Relaxed structures: CH on ZrSeS

In the stack, the two sheets are strained by up to about 3% to share a cell.

The stack (C18H18S4Se4Zr4), relaxed in r2SCAN+rVV10:
48
Lattice="7.5242 0 0 -3.7621 6.5161 0 0 0 22.4041" pbc="T T F"
Se 1.881 1.086 7.01
Se 5.643 1.086 7.01
Se 0 4.344 7.01
Se 3.762 4.344 7.01
Zr 0 0 8.618
Zr 3.762 0 8.618
Zr -1.881 3.258 8.618
Zr 1.881 3.258 8.618
S 0 2.173 9.999
S 3.763 2.172 10.001
S -1.881 5.43 9.999
S 1.881 5.43 10
H 0.31 1.617 12.732
H 2.817 1.618 12.73
H 5.327 1.618 12.728
H -0.944 3.79 12.728
H 1.564 3.79 12.728
H 4.072 3.791 12.728
H -2.198 5.963 12.732
H 0.31 5.962 12.728
H 2.819 5.962 12.73
C 0.31 1.617 13.837
C 2.818 1.618 13.836
C 5.326 1.618 13.835
C -0.944 3.79 13.835
C 1.564 3.79 13.835
C 4.072 3.79 13.835
C -2.198 5.962 13.837
C 0.31 5.962 13.835
C 2.818 5.962 13.836
C 0.31 0.17 14.302
C 2.818 0.17 14.301
C 5.326 0.17 14.3
C -0.944 2.342 14.3
C 1.564 2.342 14.301
C 4.072 2.342 14.299
C -2.198 4.514 14.3
C 0.31 4.514 14.3
C 2.818 4.514 14.3
H 0.31 0.17 15.408
H 2.818 0.17 15.407
H 5.326 0.17 15.407
H -0.944 2.342 15.407
H 1.564 2.342 15.407
H 4.072 2.342 15.406
H -2.198 4.514 15.407
H 0.31 4.514 15.406
H 2.818 4.514 15.406
